Relaxed structures: Fm-3m GeTe(100) on Fm-3m MgO(100)

1 cell of GeTe(100) on 2 of MgO(100), with [01-1] along [001]; the film is strained by −0.4% and −0.4% in the plane and +0.2% along its normal. The learned potential PET-MAD placed the film on the substrate, for up to three pairs of terminations. DFT then relaxed up to 6 Å on each side of the interface, with the rest of the substrate held and the rest of the film rigid, and the same atoms of each slab alone.

The interface (8 Ge, 18 Mg, 18 O and 8 Te atoms), relaxed in r2SCAN+rVV10:
52
Lattice="2.9591 2.9591 0 -2.9591 2.9591 0 0 0 53.76" pbc="T T F"
O 1.477 1.479 6.519
Mg -0.003 2.959 6.535
Mg 2.956 2.959 6.535
O 1.477 4.438 6.519
Mg 1.477 1.479 8.623
O -0.003 2.958 8.642
O 2.956 2.959 8.642
Mg 1.477 4.439 8.623
O 1.478 1.479 10.735
Mg -0.002 2.959 10.718
Mg 2.957 2.959 10.718
O 1.478 4.438 10.735
O 0 0 12.818
Mg -1.48 1.48 12.818
Mg 1.48 1.48 12.818
O 0 2.959 12.818
Mg 0 0 14.91
O -1.48 1.48 14.91
O 1.48 1.48 14.91
Mg 0 2.959 14.91
O 0 0 17.003
Mg -1.48 1.48 17.003
Mg 1.48 1.48 17.003
O 0 2.959 17.003
Mg 0.002 0.002 19.104
O -1.478 1.481 19.102
O 1.482 1.482 19.102
Mg 0.002 2.961 19.105
O 0.004 0.004 21.199
Mg -1.477 1.483 21.209
Mg 1.484 1.484 21.209
O 0.003 2.962 21.201
Mg 0.007 0.007 23.284
O -1.477 1.482 23.318
O 1.486 1.487 23.327
Mg 0.004 2.963 23.304
Te -0.172 2.815 26.519
Ge 2.604 2.643 26.664
Ge -0.255 2.73 29.326
Te 2.814 2.834 29.412
Te -0.153 2.844 32.443
Ge 2.806 2.844 32.443
Ge -0.153 2.844 35.421
Te 2.806 2.844 35.421
Te -0.153 2.844 38.398
Ge 2.806 2.844 38.398
Ge -0.153 2.844 41.377
Te 2.806 2.844 41.377
Te -0.091 2.78 44.391
Ge 2.74 2.905 44.508
Ge -0.274 2.967 47.172
Te -0.08 5.724 47.353

The strained slab of Fm-3m GeTe(100) alone (8 Ge and 8 Te atoms), relaxed in r2SCAN+rVV10:
16
Lattice="2.9591 2.9591 0 -2.9591 2.9591 0 0 0 34.56" pbc="T T F"
Te -0.188 2.799 6.822
Ge 2.62 2.954 7.079
Ge -0.29 2.898 9.653
Te 2.77 2.798 9.822
Te -0.194 2.803 12.816
Ge 2.765 2.803 12.816
Ge -0.194 2.803 15.794
Te 2.765 2.803 15.794
Te -0.194 2.803 18.772
Ge 2.765 2.803 18.772
Ge -0.194 2.803 21.75
Te 2.765 2.803 21.75
Te -0.132 2.739 24.764
Ge 2.699 2.864 24.882
Ge -0.315 2.926 27.546
Te -0.121 5.683 27.727
